Relaxed point defects in NbNO (I41md)

Each is one defect in a periodic cell, named by the atoms that it adds and removes. Nearby atoms may have rearranged, and its site needn't be the most stable one. Unless it was free, the lattice is the bulk crystal's, which may come from another functional.

One O vacancy (N18Nb18O17, charge +2), loosely relaxed in r2SCAN+rVV10:
53
Lattice="-5.8719 -5.8719 -5.1192 -5.8719 5.8719 -5.1192 5.8719 -5.8719 -5.1192" pbc="T T T"
Nb -5.867 -5.857 -15.132
N -5.844 -5.87 -13.196
Nb -5.872 -3.81 -12.725
O -3.907 -3.96 -12.476
N -1.95 -7.777 -10.773
N -1.946 -3.812 -10.771
N -5.868 -3.762 -10.746
Nb 0.011 -7.803 -10.199
Nb -7.804 -3.909 -10.183
Nb -3.935 -3.927 -10.185
Nb 0.008 -3.919 -10.174
Nb -7.843 -0.003 -10.123
Nb -3.874 -0.017 -10.125
O -3.756 -5.871 -9.949
O -0.079 -5.859 -9.89
O -8.008 -1.941 -9.926
O -3.725 -1.949 -9.909
O -0.062 -9.75 -9.841
O -0.054 -1.956 -9.832
N 0.05 -7.78 -8.193
N -7.593 -3.951 -8.225
N -4.157 -3.961 -8.225
N 0.037 -3.949 -8.193
N -7.855 -0.005 -8.208
N -3.884 -0.009 -8.207
Nb -3.784 -5.869 -7.694
Nb 0.004 -5.839 -7.586
Nb -7.823 -1.955 -7.592
Nb -3.917 -1.965 -7.606
Nb 0 -1.969 -7.616
Nb -7.809 2.007 -7.579
Nb -3.937 2.008 -7.591
O -1.957 -5.889 -7.358
O 1.965 -5.879 -7.378
O -5.867 -1.949 -7.367
O -5.869 1.729 -7.367
O -1.963 1.928 -7.358
O -1.956 -2.165 -7.342
O 1.96 -2.15 -7.338
N -4.104 -5.859 -5.804
N 4.085 -5.863 -5.8
N -3.919 -1.899 -5.65
N 0.008 -5.848 -5.597
N 0.004 -1.899 -5.629
N -3.927 2.052 -5.647
Nb -1.929 -1.971 -5.075
Nb 1.939 -1.987 -5.077
O -2.147 -3.91 -4.799
O 2.164 -3.911 -4.78
O -2.086 0.006 -4.844
N -1.697 -1.924 -3.098
N 1.686 -1.923 -3.098
Nb -2.085 0.009 -2.569

One N vacancy (N17Nb18O18, charge +3), loosely relaxed in r2SCAN+rVV10:
53
Lattice="-5.8719 -5.8719 -5.1192 -5.8719 5.8719 -5.1192 5.8719 -5.8719 -5.1192" pbc="T T T"
Nb -5.869 -3.666 -12.699
O -3.982 -7.566 -12.48
O -3.965 -4.159 -12.47
N -1.96 -7.959 -10.77
N -1.95 -3.773 -10.77
N -5.872 -3.707 -10.716
Nb -7.796 -3.894 -10.181
Nb -3.89 -3.904 -10.178
O 0.007 -5.902 -10.1
Nb -7.822 0.009 -10.132
Nb -3.897 0.003 -10.118
O -4.073 -5.861 -9.891
O -7.981 -1.94 -9.895
O -3.963 -1.946 -9.903
O 0.002 -9.992 -9.619
O 0.005 -1.71 -9.61
N -3.806 -7.832 -8.199
N -0.009 -7.774 -8.248
N -0.017 -3.99 -8.247
N -7.817 -3.903 -8.198
N -3.742 -3.902 -8.203
N -7.713 0.003 -8.182
N -3.919 0.001 -8.177
Nb -3.84 -5.844 -7.65
Nb -0.007 -2.21 -7.578
Nb -3.887 -1.952 -7.61
Nb -7.87 -1.942 -7.623
Nb -7.854 1.982 -7.635
Nb -3.881 1.98 -7.616
Nb -0.009 -5.864 -7.524
O -1.934 -6.002 -7.366
O 1.936 -6.001 -7.398
O -1.882 -1.688 -7.356
O -5.867 -1.969 -7.34
O -1.89 1.712 -7.348
O -5.866 1.928 -7.336
N -3.904 -5.78 -5.677
N 3.891 -5.779 -5.672
N -0.003 -5.804 -5.605
N -0.002 -2.164 -5.604
N -3.919 -2.088 -5.65
N -3.924 2.091 -5.648
Nb -5.852 1.869 -5.17
Nb -5.854 -2.003 -5.149
Nb -1.921 -1.96 -5.048
Nb 1.967 -1.967 -5.038
O -2.094 -3.91 -4.765
O 1.912 -3.911 -4.774
O -2.04 0.012 -4.793
N -1.914 -1.956 -3.079
Nb -2.046 0.027 -2.539
O 0.005 -0.093 -2.226
Nb 0.013 -0.013 -0.239

One N vacancy (N17Nb18O18, charge +1), loosely relaxed in r2SCAN+rVV10:
53
Lattice="-5.8719 -5.8719 -5.1192 -5.8719 5.8719 -5.1192 5.8719 -5.8719 -5.1192" pbc="T T T"
Nb -5.861 -3.829 -12.768
O -3.945 -7.591 -12.501
O -3.937 -4.139 -12.492
N -1.962 -7.953 -10.772
N -1.959 -3.791 -10.771
N -5.867 -3.882 -10.749
Nb 0.005 -7.845 -10.19
Nb -7.781 -3.917 -10.184
Nb -3.907 -3.932 -10.175
Nb 0.02 -3.902 -10.205
Nb -7.815 0.004 -10.145
Nb -3.904 -0.018 -10.137
O -3.917 -5.873 -9.874
O 0 -5.874 -9.941
O -7.916 -1.96 -9.919
O -3.977 -1.963 -9.93
O 0.028 -9.852 -9.773
O 0.004 -1.898 -9.818
N -3.869 -7.846 -8.198
N -0.018 -7.816 -8.215
N -7.76 -3.908 -8.193
N -3.861 -3.912 -8.191
N 0.002 -3.922 -8.215
N -7.763 0.003 -8.209
N -3.902 -0.003 -8.204
Nb -0.01 -2.007 -7.656
Nb -3.892 -5.861 -7.609
Nb -0.005 -5.851 -7.566
Nb -3.921 -1.958 -7.593
Nb -7.851 -1.95 -7.614
Nb -7.826 1.977 -7.618
Nb -3.898 1.964 -7.601
O -1.95 -5.964 -7.358
O 1.954 -5.985 -7.362
O -5.874 -1.851 -7.352
O -1.922 -1.726 -7.381
O -1.916 1.731 -7.362
O -5.867 1.84 -7.34
N -3.918 -2.063 -5.651
N -3.913 2.066 -5.65
N -3.923 -5.811 -5.635
N -0.004 -5.817 -5.626
N 3.913 -5.775 -5.629
N -0.004 -1.953 -5.646
Nb -5.864 -5.874 -5.147
Nb -1.918 -1.951 -5.054
Nb 1.949 -1.98 -5.046
O -2.028 -3.901 -4.807
O 1.872 -3.911 -4.81
O -2.132 0.009 -4.746
N -1.894 -1.962 -3.081
Nb -1.99 0.023 -2.498
O 0 -0.118 -2.192

One Nb vacancy (N18Nb17O18, charge -5), loosely relaxed in r2SCAN+rVV10:
53
Lattice="-5.8719 -5.8719 -5.1192 -5.8719 5.8719 -5.1192 5.8719 -5.8719 -5.1192" pbc="T T T"
N -5.658 -5.869 -13.071
Nb -5.902 -4 -12.927
O -7.817 -3.916 -12.472
O -3.94 -3.834 -12.46
N -1.977 -7.803 -10.756
N -1.98 -3.898 -10.76
N -5.882 -3.86 -10.741
Nb -3.973 -3.937 -10.157
Nb 0.018 -3.856 -10.151
Nb -7.869 -0.013 -10.202
Nb -3.863 -0.014 -10.238
Nb 0.02 -7.9 -10.149
Nb -7.762 -3.936 -10.145
O -3.835 -5.868 -9.999
O -0.101 -5.868 -9.956
O -7.896 -1.951 -9.908
O -3.849 -1.948 -9.902
O -0.142 -9.778 -9.835
O -0.174 -1.977 -9.812
N 0.112 -7.803 -8.212
N 0.134 -3.969 -8.199
N -7.789 -3.914 -8.186
N -3.93 -3.908 -8.191
N -7.854 -0.005 -8.188
N -3.924 -0.006 -8.194
Nb -0.003 -1.836 -7.797
Nb -0.007 -5.859 -7.629
Nb -7.864 -1.931 -7.564
Nb -3.901 -1.918 -7.586
Nb -7.88 1.972 -7.577
Nb -3.929 1.968 -7.597
Nb -3.989 -5.829 -7.482
O -1.961 -5.989 -7.441
O 1.972 -5.985 -7.376
O -5.87 -2.015 -7.371
O -1.934 -2.042 -7.358
O -5.879 1.93 -7.364
O 1.942 -2.103 -7.345
N -0.007 -5.81 -5.657
N -3.883 -5.777 -5.63
N 3.898 -5.788 -5.613
N -3.898 -1.959 -5.639
N -0.002 -1.952 -5.618
N -3.907 2.02 -5.643
Nb -1.884 -1.961 -5.01
Nb 1.898 -1.961 -5.025
O -2.087 0.004 -4.875
O -1.994 -3.914 -4.773
O 1.997 -3.919 -4.771
N -1.92 -1.964 -3.062
N 1.944 -1.972 -3.069
O 0.005 -0.094 -2.661
Nb -1.883 0.036 -2.338

One interstitial O atom (N18Nb18O19, charge -2), loosely relaxed in r2SCAN+rVV10:
55
Lattice="-5.8719 -5.8719 -5.1192 -5.8719 5.8719 -5.1192 5.8719 -5.8719 -5.1192" pbc="T T T"
N -5.831 -5.843 -13.408
Nb -5.866 -3.909 -12.767
O -3.913 -3.994 -12.481
O -3.901 -7.723 -12.411
N -5.889 -3.763 -10.784
N -1.954 -3.739 -10.762
N -1.957 -7.741 -10.689
Nb -3.918 -3.928 -10.117
Nb 0.041 -3.9 -10.136
Nb -7.802 -3.845 -10.149
Nb -7.816 0.034 -10.111
O -4.104 -5.859 -9.95
O -3.98 -1.913 -9.997
O 0.094 -1.902 -9.986
O -0.049 -9.749 -9.935
O 0.132 -5.854 -9.938
O -8.095 -1.945 -9.679
O -1.986 -5.21 -8.479
N -3.967 0.024 -8.298
N 0.075 -7.82 -8.233
N -7.718 -3.897 -8.165
N -4.099 -3.84 -8.201
N 0.173 -3.841 -8.211
N -7.74 0.027 -8.136
Nb -0.302 -5.909 -7.675
Nb -3.9 -1.922 -7.658
Nb 0.015 -1.913 -7.664
Nb -3.657 -5.916 -7.639
Nb -7.813 -1.921 -7.558
Nb -7.827 2.015 -7.585
Nb -3.918 1.957 -7.632
O -1.948 -1.921 -7.464
O 1.918 -5.888 -7.396
O -5.861 1.925 -7.361
O -1.947 1.879 -7.366
O -5.811 -5.922 -7.348
O -5.871 -1.855 -7.305
O -1.95 -6.838 -6.811
N -3.859 -5.609 -5.695
N -0.052 -5.628 -5.706
N -3.877 -1.964 -5.69
N -0.038 -1.977 -5.685
N -3.896 2.012 -5.676
N 3.911 -5.808 -5.648
Nb 1.892 -5.863 -5.173
Nb -5.803 -5.842 -5.194
Nb 1.936 -1.966 -5.079
Nb -5.831 -1.944 -5.092
Nb -1.939 -1.911 -5.045
O -2.027 -3.877 -4.767
O 1.999 -3.883 -4.835
O -2.022 0.054 -4.825
N 1.909 -1.96 -3.109
N -1.907 -1.926 -3.095
Nb -1.981 0.039 -2.458

One interstitial O atom (N18Nb18O19, charge -1, atomic moments summing to 0.8 μB), loosely relaxed in r2SCAN+rVV10:
55
Lattice="-5.8719 -5.8719 -5.1192 -5.8719 5.8719 -5.1192 5.8719 -5.8719 -5.1192" pbc="T T T"
N -5.823 -5.838 -13.396
Nb -5.872 -3.897 -12.779
O -3.913 -3.974 -12.466
O -3.906 -7.761 -12.426
N -5.893 -3.767 -10.793
N -1.956 -7.739 -10.698
N -1.956 -3.768 -10.74
Nb -7.806 -3.868 -10.154
Nb -3.946 -3.931 -10.142
Nb 0.052 -3.898 -10.148
Nb -7.813 0.025 -10.107
O -4.087 -5.856 -9.961
O -3.971 -1.911 -9.973
O 0.085 -1.904 -9.972
O -0.054 -9.746 -9.929
O 0.132 -5.847 -9.941
O -8.028 -1.941 -9.721
O -1.99 -5.216 -8.448
N -3.968 0.031 -8.283
N 0.101 -7.807 -8.236
N -7.739 -3.894 -8.172
N -4.082 -3.854 -8.205
N 0.153 -3.851 -8.209
N -7.749 0.029 -8.132
Nb -0.24 -5.898 -7.659
Nb -3.902 -1.91 -7.66
Nb 0.002 -1.908 -7.667
Nb -3.709 -5.907 -7.633
Nb -7.824 -1.926 -7.565
Nb -7.831 2.007 -7.59
Nb -3.92 1.97 -7.639
O -1.951 -1.932 -7.466
O 1.92 -5.879 -7.378
O -1.949 1.91 -7.384
O -5.822 -5.903 -7.347
O -5.869 -1.888 -7.315
O -5.866 1.935 -7.343
O -1.948 -6.807 -6.879
N -3.859 -5.63 -5.69
N -0.052 -5.641 -5.695
N -3.875 -1.965 -5.69
N -0.041 -1.972 -5.687
N -3.888 2.025 -5.678
N 3.913 -5.825 -5.645
Nb 1.909 -5.862 -5.159
Nb -5.81 -5.838 -5.172
Nb 1.928 -1.965 -5.087
Nb -5.827 -1.936 -5.096
Nb -1.943 -1.923 -5.04
O -2.025 -3.882 -4.754
O 2.009 -3.883 -4.828
O -2.02 0.044 -4.82
N -1.914 -1.929 -3.083
N 1.878 -1.948 -3.115
Nb -1.973 0.037 -2.46

One interstitial N atom (N19Nb18O18, charge +1), loosely relaxed in r2SCAN+rVV10:
55
Lattice="-5.8719 -5.8719 -5.1192 -5.8719 5.8719 -5.1192 5.8719 -5.8719 -5.1192" pbc="T T T"
Nb -5.852 -5.868 -15.271
N -5.848 -5.839 -13.289
Nb -5.875 -3.864 -12.752
O -7.826 -3.901 -12.572
O -3.801 -3.848 -12.328
N -5.921 -3.873 -10.781
N -1.956 -7.616 -10.714
N -1.95 -4.492 -10.537
N -1.946 -3.286 -10.323
Nb -4.048 -3.895 -10.165
Nb -7.84 -0.041 -10.235
Nb -3.962 0.014 -10.152
Nb -3.938 -7.799 -10.143
Nb -0.001 -7.796 -10.139
Nb -7.83 -3.894 -10.115
O 0.023 -9.756 -9.887
O -7.792 -1.93 -9.917
O -4.188 -1.889 -9.859
O 0.308 -1.89 -9.856
O -4.138 -5.868 -9.844
O 0.27 -5.868 -9.84
N 0 -7.816 -8.175
N -3.833 -3.888 -8.198
N -0.125 -3.89 -8.201
N -7.855 0.005 -8.211
N -4.009 0.04 -8.169
Nb -7.821 2.021 -7.906
Nb -3.923 -5.812 -7.617
Nb -0.002 -5.808 -7.618
Nb -7.834 -1.885 -7.561
Nb -3.94 -1.906 -7.607
Nb 0.019 -1.914 -7.611
Nb -3.891 2.006 -7.629
O -1.964 -1.911 -7.357
O -1.965 -6.061 -7.35
O 1.949 -5.943 -7.313
O -5.889 -2.086 -7.317
O 1.964 -2.083 -7.319
O -5.986 2.023 -7.19
N -0.027 -5.666 -5.654
N -3.846 2.003 -5.659
N 3.914 -5.9 -5.585
N -3.888 -5.675 -5.649
N -0.01 -1.953 -5.648
N -3.905 -1.948 -5.642
Nb -1.968 -1.857 -5.117
Nb -5.722 1.973 -5.035
O 2.007 -3.883 -4.768
O -1.924 0.037 -4.808
O -1.933 -3.875 -4.746
N -1.974 -1.906 -3.095
N 1.893 -1.949 -3.056
N -1.975 1.974 -3.04
Nb -1.964 0.046 -2.433
O -0.004 -0.063 -2.189

One interstitial N atom (N19Nb18O18, charge +3), loosely relaxed in r2SCAN+rVV10:
55
Lattice="-5.8719 -5.8719 -5.1192 -5.8719 5.8719 -5.1192 5.8719 -5.8719 -5.1192" pbc="T T T"
Nb -5.861 -3.533 -12.75
O -3.967 -7.748 -12.528
O -7.775 -3.951 -12.513
O -3.954 -3.994 -12.505
N -1.967 -7.994 -10.82
N -1.951 -3.767 -10.814
N -5.87 -3.609 -10.768
Nb -3.886 -7.83 -10.208
Nb -7.842 -3.884 -10.238
Nb -3.874 -3.891 -10.229
Nb -7.836 0.016 -10.134
Nb -3.869 0.017 -10.127
O -4.023 -5.86 -9.986
O -7.942 -1.941 -9.904
O -3.934 -1.942 -9.913
O 0.015 -9.905 -9.715
O 0.017 -1.858 -9.735
N 0.006 -7.675 -8.371
N 0 -4.108 -8.348
N -3.841 -7.802 -8.25
N -7.807 -3.929 -8.247
N -3.834 -3.929 -8.248
N -7.829 0.006 -8.186
N -3.813 0.006 -8.186
Nb -3.848 -5.84 -7.652
Nb -7.864 -1.966 -7.677
Nb -3.887 -1.97 -7.668
N -0.051 -0.017 -7.72
Nb -7.849 2.015 -7.685
Nb -3.884 2.011 -7.673
Nb 0.003 -2.362 -7.623
Nb 0.003 -5.881 -7.506
O -1.942 -6.007 -7.351
O 1.962 -6.002 -7.356
O -5.871 -1.932 -7.411
O -1.899 -1.914 -7.413
O -5.869 1.919 -7.419
N -0.05 -0.003 -6.573
N -3.91 -5.744 -5.676
N 3.92 -5.739 -5.666
N -0.002 -2.242 -5.657
N -3.904 -2.099 -5.706
N -3.913 2.084 -5.701
N 0.002 -5.831 -5.582
Nb -5.864 1.819 -5.257
Nb -5.867 -2.051 -5.235
O -5.874 -0.05 -5.18
Nb -1.971 -1.959 -5.1
O -1.982 0.014 -4.871
O -2.01 -3.905 -4.779
O 1.888 -3.907 -4.784
N -1.954 -1.928 -3.13
Nb -2.018 0.033 -2.54
O 0.008 -0.175 -2.179
Nb 0.015 -0.07 -0.189

One interstitial N atom (N19Nb18O18, charge -1), loosely relaxed in r2SCAN+rVV10:
55
Lattice="-5.8719 -5.8719 -5.1192 -5.8719 5.8719 -5.1192 5.8719 -5.8719 -5.1192" pbc="T T T"
Nb -5.837 -5.84 -15.315
N -5.746 -5.827 -13.354
Nb -5.879 -3.877 -12.762
O -3.894 -7.786 -12.473
O -7.812 -3.916 -12.545
O -3.896 -3.932 -12.357
N -1.938 -7.835 -10.756
N -5.92 -3.866 -10.8
N -1.874 -3.839 -10.807
Nb -3.891 -7.813 -10.158
Nb 0.039 -7.802 -10.2
Nb -7.805 -3.903 -10.154
Nb -3.896 -3.905 -10.237
Nb 0.023 -3.886 -10.163
Nb -7.813 0.014 -10.187
Nb -3.893 0.011 -10.154
O -0.08 -9.758 -9.956
O -3.871 -5.839 -9.943
O 0.026 -5.845 -9.904
O -7.919 -1.935 -9.907
O -3.899 -1.947 -9.936
O 0.058 -1.927 -9.895
N -3.902 -7.794 -8.208
N 0.138 -7.82 -8.234
N -7.697 -3.892 -8.18
N -4.61 -3.897 -8.235
N -3.161 -3.891 -8.24
N -0.048 -3.888 -8.181
N -7.879 0.039 -8.233
N -3.891 0.006 -8.211
Nb 0.008 -5.85 -7.598
Nb -3.889 -5.796 -7.632
Nb -3.891 -1.987 -7.639
Nb -7.795 -1.918 -7.595
Nb 0.012 -1.91 -7.607
Nb -7.796 1.994 -7.635
Nb -3.901 1.985 -7.628
O 1.976 -5.883 -7.352
O -5.852 1.94 -7.427
O -1.905 -6.14 -7.324
O -5.878 -1.663 -7.322
O -1.905 -1.658 -7.312
N -3.895 -5.665 -5.694
N -3.899 -2.103 -5.692
N -3.901 1.998 -5.671
N 0.018 -5.803 -5.63
N 3.933 -5.819 -5.633
N 0.024 -1.948 -5.632
Nb -1.936 -1.944 -5.082
O -1.907 -3.888 -4.849
O 1.988 -3.892 -4.8
O -2.052 0.022 -4.787
N -2.005 -1.95 -3.116
Nb -1.921 0.013 -2.473
O -0.009 -0.257 -2.2

One interstitial N atom (N19Nb18O18, charge +2, atomic moments summing to 0.8 μB), loosely relaxed in r2SCAN+rVV10:
55
Lattice="-5.8719 -5.8719 -5.1192 -5.8719 5.8719 -5.1192 5.8719 -5.8719 -5.1192" pbc="T T T"
Nb -5.839 -5.868 -15.318
N -5.796 -5.847 -13.321
Nb -5.957 -3.866 -12.838
O -7.856 -3.885 -12.712
O -3.829 -3.847 -12.293
N -6.013 -3.914 -10.822
N -1.948 -7.677 -10.723
N -1.949 -4.175 -10.545
Nb -3.922 -7.792 -10.171
Nb 0.016 -7.799 -10.171
Nb -4.228 -3.907 -10.154
Nb -7.82 -0.052 -10.233
Nb -3.939 -0.001 -10.192
O 0.012 -9.759 -9.909
O -3.903 -5.819 -9.904
O 0.05 -5.829 -9.891
O -7.845 -1.945 -9.92
O -4.051 -1.934 -9.948
O 0.174 -1.92 -9.923
N -1.958 -3.354 -9.707
N 0.066 -7.81 -8.204
N -4.076 -3.893 -8.182
N 0.141 -3.893 -8.167
N -7.793 -0.001 -8.213
N -4.018 0.019 -8.205
Nb -7.867 1.979 -7.848
Nb -3.953 2.006 -7.712
Nb -3.912 -5.811 -7.626
Nb 0.023 -5.812 -7.622
Nb -7.818 -1.892 -7.556
Nb -3.92 -1.896 -7.6
Nb 0.026 -1.886 -7.601
O -1.951 -5.951 -7.386
O 1.968 -5.988 -7.311
O -5.873 -2.06 -7.319
O -1.95 -2.057 -7.332
O 1.97 -2.043 -7.32
O -5.975 2.026 -7.167
N -3.881 -5.73 -5.658
N -0.02 -5.713 -5.651
N -3.798 1.974 -5.719
N 3.921 -5.869 -5.585
N -3.901 -1.848 -5.644
N -0.002 -1.835 -5.635
Nb -1.949 -1.893 -5.082
Nb -5.575 1.972 -5.022
Nb -1.977 1.954 -4.938
O 1.986 -3.882 -4.79
O -1.987 0.02 -4.764
O -2.001 -3.891 -4.721
N -1.923 -1.943 -3.079
N 1.861 -1.933 -3.089
N -1.965 1.965 -3.005
Nb -1.949 0.013 -2.437
O -0.001 -0.088 -2.19

One interstitial Nb atom (N18Nb19O18, charge +5), loosely relaxed in r2SCAN+rVV10:
55
Lattice="-5.8719 -5.8719 -5.1192 -5.8719 5.8719 -5.1192 5.8719 -5.8719 -5.1192" pbc="T T T"
N -5.666 -5.783 -13.382
Nb -5.895 -3.908 -12.707
O -3.908 -4.028 -12.328
N -1.973 -7.614 -10.783
N -5.899 -3.807 -10.723
N -1.946 -3.833 -10.614
Nb -3.99 -3.926 -10.191
Nb -3.931 0.011 -10.212
Nb -7.805 -3.9 -10.095
Nb -7.827 -0.08 -10.105
O -0.181 -9.788 -10.001
O -7.941 -1.949 -9.878
O -3.966 -5.853 -9.816
O 0.034 -5.869 -9.827
O -3.932 -1.97 -9.799
O 0.014 -1.959 -9.816
N 0.202 -7.926 -8.257
N -7.746 -3.908 -8.168
N -7.829 0.097 -8.217
N -3.994 0.081 -8.238
N -3.765 -3.921 -8.12
N -0.149 -3.92 -8.123
Nb -4.054 -1.76 -7.662
Nb -4.053 -6.055 -7.645
Nb 0.126 -6.094 -7.633
Nb -7.852 -1.909 -7.594
Nb 0.136 -1.735 -7.648
Nb -3.882 1.969 -7.558
O -1.946 -5.91 -7.476
O -1.947 -1.904 -7.471
O -5.903 -5.794 -7.381
O 1.953 -5.63 -7.362
Nb -1.957 -3.903 -7.412
O 1.965 -2.2 -7.357
O -5.904 -2.068 -7.368
O -1.943 1.799 -7.354
Nb -7.823 1.987 -7.402
O -5.862 1.849 -7.237
N -0.014 -6.088 -5.684
N 3.895 -6.047 -5.668
N -3.905 -5.919 -5.694
N -3.902 -1.906 -5.697
N -0.013 -1.751 -5.686
N -3.889 2.046 -5.598
O -1.89 -3.908 -5.453
Nb -5.856 -5.869 -5.117
Nb -5.85 -1.995 -5.129
Nb 1.945 -1.988 -5.108
Nb -5.787 1.939 -5.074
Nb -1.954 -1.851 -5
O 1.933 -3.912 -4.896
O -2.073 0.02 -4.773
N -1.964 -2.039 -3.102
N 1.924 -2.039 -3.117
Nb -1.987 0.001 -2.473

O in place of one Nb atom (N18Nb17O19, charge +1), loosely relaxed in r2SCAN+rVV10:
54
Lattice="-5.8719 -5.8719 -5.1192 -5.8719 5.8719 -5.1192 5.8719 -5.8719 -5.1192" pbc="T T T"
O -4.86 -5.874 -14.232
N -5.604 -5.877 -13.278
Nb -6.031 -3.565 -12.839
O -4.007 -3.815 -12.553
N -2.011 -7.756 -10.801
N -2.011 -3.966 -10.804
N -5.933 -3.69 -10.818
Nb -3.993 -3.842 -10.274
Nb -3.744 -0.008 -10.196
Nb -7.572 0.003 -10.145
N -10.117 0.076 -10.105
O -4.065 -5.874 -9.995
O -3.879 -1.944 -10.02
O 0.288 -5.87 -9.894
O -8.017 -1.908 -9.891
O 0.127 -9.589 -9.731
O 0.12 -2.153 -9.73
N -3.858 -7.875 -8.3
N -3.862 -3.875 -8.302
N -0.473 -7.631 -8.225
N -0.467 -4.116 -8.225
N -7.728 -3.936 -8.201
N -3.994 -0.005 -8.243
N -7.826 0.003 -8.148
Nb -3.937 -5.876 -7.972
Nb -0.153 -2.312 -7.721
Nb 0.134 -5.876 -7.626
Nb -7.914 -1.952 -7.641
Nb -3.917 -1.938 -7.641
Nb -3.915 1.937 -7.641
Nb -7.917 1.975 -7.642
O 2.021 -5.88 -7.473
O -1.939 -1.679 -7.498
O -1.936 1.655 -7.51
O 1.867 -2.08 -7.426
O -5.647 -5.881 -7.3
O -5.895 -1.946 -7.343
O -5.892 1.919 -7.344
O -2.319 -5.873 -6.924
N -0.06 -2.159 -5.696
N -3.875 -1.988 -5.71
N -3.873 1.999 -5.712
N 0.086 -5.873 -5.647
N 3.987 -5.862 -5.612
Nb 1.878 -2.047 -5.16
Nb -5.907 -1.93 -5.207
Nb -5.905 1.933 -5.211
Nb -1.944 -1.928 -5.037
Nb -1.942 1.938 -5.029
O 1.985 -3.935 -4.9
O -1.924 0.005 -4.913
O -2.126 -3.952 -4.775
N -1.854 -1.93 -3.082
Nb -1.753 0.006 -2.341

O in place of one Nb atom (N18Nb17O19, charge +3), loosely relaxed in r2SCAN+rVV10:
54
Lattice="-5.8719 -5.8719 -5.1192 -5.8719 5.8719 -5.1192 5.8719 -5.8719 -5.1192" pbc="T T T"
N -5.589 -6.104 -14.002
Nb -5.827 -3.591 -12.767
O -4.015 -4.216 -12.686
O -3.943 -7.569 -12.522
N -2.027 -7.72 -10.757
N -2.071 -3.984 -10.785
N -5.817 -3.666 -10.755
Nb -0.081 -3.835 -10.265
Nb -0.062 -7.827 -10.239
Nb -7.797 -3.855 -10.218
Nb -3.976 -3.925 -10.083
Nb -7.798 -0.026 -10.075
O -4.093 -5.9 -9.872
O -0.13 -5.813 -9.858
Nb -4.211 -0.009 -9.871
O -11.063 0.232 -9.858
O -7.592 -1.988 -9.792
O -3.684 -1.885 -9.812
O -0.504 -2.058 -9.67
O -0.451 -9.563 -9.627
N 0.383 -3.962 -8.193
N -7.717 -0.001 -8.151
N 0.308 -7.659 -8.135
N -3.927 -3.912 -8.144
N -4.184 0.004 -7.951
Nb -0.141 -5.793 -7.669
Nb 0.069 -2.178 -7.654
Nb -3.952 -5.959 -7.58
Nb -7.845 -1.981 -7.587
Nb -7.903 1.941 -7.595
O 2.072 -5.879 -7.541
O -1.987 -5.726 -7.469
Nb -3.871 -2.001 -7.516
Nb -3.889 1.976 -7.5
O -1.899 -1.746 -7.27
O -1.91 1.798 -7.268
O -5.886 -2.039 -7.245
O -5.91 2.022 -7.247
O -5.807 -5.667 -7.072
N 2.87 -5.9 -6.572
N -3.719 -6.293 -5.677
N -0.017 -5.852 -5.68
N 0.036 -2.314 -5.645
N -3.897 -2.046 -5.562
N -3.902 2.126 -5.562
Nb -1.922 -2.036 -5.105
Nb 1.917 -1.995 -5.05
O -1.605 -0.001 -4.897
O -2.017 -3.948 -4.8
O 2.236 -4.008 -4.716
N 1.878 -1.998 -3.076
N -1.946 -1.943 -3.083
N -2.048 1.916 -3.072
Nb -1.496 0.001 -2.885

O in place of one Nb atom (N18Nb17O19, charge -1), loosely relaxed in r2SCAN+rVV10:
54
Lattice="-5.8719 -5.8719 -5.1192 -5.8719 5.8719 -5.1192 5.8719 -5.8719 -5.1192" pbc="T T T"
N -5.247 -5.968 -13.821
Nb -5.872 -3.829 -12.957
O -3.975 -7.624 -12.515
O -3.944 -3.856 -12.517
N -2.037 -7.875 -10.77
N -5.897 -3.956 -10.84
N -2.04 -4.047 -10.799
Nb -0.028 -7.88 -10.234
Nb -7.797 -3.924 -10.18
Nb -3.982 -3.897 -10.215
Nb -0.047 -3.917 -10.249
Nb -3.849 -0.001 -10.174
Nb -7.718 0.024 -10.114
O -3.895 -1.958 -9.936
O -7.9 -1.931 -9.935
O -10.749 -0.435 -9.888
O -0.101 -9.741 -9.848
O -3.947 -5.859 -9.829
O -0.16 -5.884 -9.813
O -0.532 -2.174 -9.744
N -3.86 -7.826 -8.173
N -0.073 -7.833 -8.174
N 0.226 -3.967 -8.155
N -7.833 -3.892 -8.195
N -3.935 -3.872 -8.211
N -7.773 0.012 -8.178
N -3.981 -0.003 -8.177
Nb -0.03 -2.091 -7.765
Nb -4.007 -5.813 -7.656
Nb -0.015 -5.859 -7.581
Nb -7.876 -1.95 -7.59
Nb -3.903 -1.921 -7.582
Nb -7.856 2.004 -7.622
Nb -3.89 1.964 -7.604
O -1.941 -1.789 -7.365
O -1.926 1.728 -7.437
O 1.928 -6.093 -7.348
O -5.904 -1.903 -7.309
O -5.881 1.929 -7.294
O -2.009 -5.836 -7.222
N -0.029 -1.933 -5.687
N 0.008 -5.787 -5.618
N 3.862 -5.664 -5.593
N -3.926 -1.991 -5.628
N -3.914 2.078 -5.647
N -3.949 -5.669 -5.524
Nb 1.885 -1.962 -5.03
Nb -1.914 -1.905 -5.002
O -1.974 -3.871 -4.761
O 1.847 -3.894 -4.77
O -2.106 0.032 -4.814
N -1.863 -1.92 -3.045
O 0.031 -0.069 -2.353
Nb -1.938 0.065 -2.318
